Relaxed structures: Rh(001) on SiO2(0001) (quartz structure)

The metal film is strained to fit the substrate, and the learned potential PET-MAD placed it. DFT then relaxed the substrate's upper half and the film's two nearest planes, with the rest of the film rigid.

The substrate's slab alone (90 O and 45 Si atoms), relaxed in r2SCAN+rVV10:
135
Lattice="-7.3092 4.2199 0 -2.4364 -12.6599 0 0 0 33.4586" pbc="T T F"
O -7.515 -8.72 5.5
O -2.642 -8.72 5.5
O -5.078 -4.5 5.5
O -7.515 -0.28 5.5
O -2.642 -0.28 5.5
O -5.462 -10.373 5.584
O -7.899 -6.153 5.584
O -3.026 -6.153 5.584
O -5.462 -1.933 5.584
O -0.59 -1.933 5.584
O -2.652 -11.983 5.731
O -5.089 -7.763 5.731
O -7.525 -3.543 5.731
O -2.652 -3.543 5.731
O -5.089 0.677 5.731
Si -6.052 -8.987 6.125
Si -8.489 -4.767 6.125
Si -3.616 -4.767 6.125
Si -6.052 -0.547 6.125
Si -1.179 -0.547 6.125
Si -8.427 -7.563 6.151
Si -3.554 -7.563 6.151
Si -5.991 -3.343 6.151
Si -1.118 -3.343 6.151
Si -3.554 0.877 6.151
O -6.196 -9.103 7.738
O -8.633 -4.883 7.738
O -3.76 -4.883 7.738
O -6.196 -0.663 7.738
O -1.324 -0.663 7.738
O -8.295 -7.615 7.778
O -3.422 -7.615 7.778
O -5.859 -3.395 7.778
O -0.986 -3.395 7.778
O -3.423 0.825 7.778
Si -7.375 -8.571 8.711
Si -2.503 -8.571 8.711
Si -4.939 -4.351 8.711
Si -7.375 -0.131 8.711
Si -2.503 -0.131 8.711
O -3.466 -9.734 9.27
O -5.902 -5.514 9.27
O -8.339 -1.294 9.27
O -3.466 -1.294 9.27
O -5.902 2.926 9.27
O -6.67 -7.883 9.984
O -1.797 -7.883 9.984
O -4.233 -3.663 9.984
O -6.67 0.557 9.984
O -1.797 0.557 9.984
Si -3.575 -10.738 10.525
Si -6.011 -6.518 10.525
Si -8.447 -2.298 10.525
Si -3.575 -2.298 10.525
Si -6.011 1.922 10.525
O -9.405 -6.737 11.128
O -4.532 -6.737 11.128
O -6.968 -2.517 11.128
O -2.095 -2.517 11.128
O -4.532 1.703 11.128
O -4.524 -10.173 11.708
O -6.96 -5.953 11.708
O -2.087 -5.953 11.708
O -4.524 -1.733 11.708
O -6.96 2.487 11.708
Si -6.004 -10.398 12.306
Si -8.44 -6.179 12.306
Si -3.567 -6.179 12.306
Si -6.004 -1.959 12.306
Si -1.131 -1.959 12.306
O -6.495 -8.99 12.927
O -8.932 -4.77 12.927
O -4.059 -4.77 12.927
O -6.495 -0.551 12.927
O -1.623 -0.55 12.927
O -8.433 -7.302 13.474
O -3.561 -7.302 13.474
O -5.997 -3.082 13.474
O -1.124 -3.082 13.474
O -3.561 1.138 13.474
Si -7.493 -8.458 14.089
Si -2.62 -8.458 14.089
Si -5.057 -4.238 14.089
Si -7.493 -0.018 14.089
Si -2.62 -0.018 14.089
O -3.468 -9.719 14.622
O -5.904 -5.5 14.622
O -8.341 -1.28 14.622
O -3.468 -1.28 14.622
O -5.904 2.94 14.622
O -6.703 -7.851 15.357
O -1.831 -7.851 15.357
O -4.267 -3.632 15.357
O -6.703 0.588 15.357
O -1.831 0.588 15.357
Si -3.726 -10.657 15.905
Si -6.163 -6.437 15.905
Si -1.29 -6.437 15.905
Si -3.726 -2.217 15.905
Si -6.163 2.003 15.905
O -2.44 -10.978 16.839
O -4.877 -6.758 16.839
O -7.313 -2.538 16.839
O -2.44 -2.538 16.839
O -4.877 1.682 16.839
O -4.77 -9.888 16.874
O -7.207 -5.668 16.874
O -2.334 -5.668 16.874
O -4.77 -1.448 16.874
O -7.207 2.772 16.874
Si -2.33 -11.058 18.464
Si -4.75 -9.71 18.487
Si -4.767 -6.838 18.464
Si -7.186 -5.491 18.487
Si -2.313 -5.491 18.487
Si -7.203 -2.618 18.464
Si -2.33 -2.618 18.464
Si -4.75 -1.271 18.487
Si -4.767 1.602 18.464
Si -7.186 2.949 18.487
O -9.046 -8.266 18.89
O -4.173 -8.266 18.89
O -6.61 -4.046 18.89
O -1.737 -4.046 18.89
O -4.173 0.174 18.89
O -6.246 -9.893 19.025
O -8.683 -5.673 19.025
O -3.81 -5.673 19.025
O -6.246 -1.453 19.025
O -1.374 -1.453 19.025
O -3.79 -10.845 19.114
O -6.226 -6.625 19.114
O -1.353 -6.625 19.114
O -3.79 -2.405 19.114
O -6.226 1.815 19.114

The strained film alone (60 Rh atoms), relaxed in r2SCAN+rVV10:
60
Lattice="-7.3092 4.2199 0 -2.4364 -12.6599 0 0 0 33.4586" pbc="T T F"
Rh -3.511 -10.035 21.278
Rh -6.11 -9.473 21.278
Rh -8.709 -8.91 21.278
Rh -3.024 -7.504 21.278
Rh -5.622 -6.941 21.278
Rh -8.221 -6.378 21.278
Rh -2.536 -4.972 21.278
Rh -5.135 -4.409 21.278
Rh -7.734 -3.846 21.278
Rh -2.049 -2.44 21.278
Rh -4.648 -1.877 21.278
Rh -7.247 -1.314 21.278
Rh -1.562 0.092 21.278
Rh -4.161 0.655 21.278
Rh -6.759 1.218 21.278
Rh -2.458 -11.583 23.162
Rh -5.056 -11.02 23.162
Rh -1.97 -9.051 23.162
Rh -4.569 -8.488 23.162
Rh -7.168 -7.925 23.162
Rh -1.483 -6.519 23.162
Rh -4.082 -5.956 23.162
Rh -6.681 -5.393 23.162
Rh -0.996 -3.987 23.162
Rh -3.595 -3.424 23.162
Rh -6.193 -2.861 23.162
Rh -0.508 -1.455 23.162
Rh -3.107 -0.892 23.162
Rh -5.706 -0.329 23.162
Rh -5.219 2.203 23.162
Rh -3.515 -10.034 25.099
Rh -6.114 -9.472 25.099
Rh -8.712 -8.909 25.099
Rh -3.027 -7.502 25.099
Rh -5.626 -6.94 25.099
Rh -8.225 -6.377 25.099
Rh -2.54 -4.97 25.099
Rh -5.139 -4.408 25.099
Rh -7.738 -3.845 25.099
Rh -2.053 -2.438 25.099
Rh -4.652 -1.876 25.099
Rh -7.25 -1.313 25.099
Rh -1.566 0.093 25.099
Rh -4.164 0.656 25.099
Rh -6.763 1.219 25.099
Rh -2.459 -11.582 26.993
Rh -5.058 -11.019 26.993
Rh -1.972 -9.05 26.993
Rh -4.57 -8.487 26.993
Rh -7.169 -7.924 26.993
Rh -1.484 -6.518 26.993
Rh -4.083 -5.955 26.993
Rh -6.682 -5.392 26.993
Rh -0.997 -3.986 26.993
Rh -3.596 -3.423 26.993
Rh -6.195 -2.861 26.993
Rh -0.51 -1.454 26.993
Rh -3.109 -0.891 26.993
Rh -5.707 -0.329 26.993
Rh -5.22 2.203 26.993
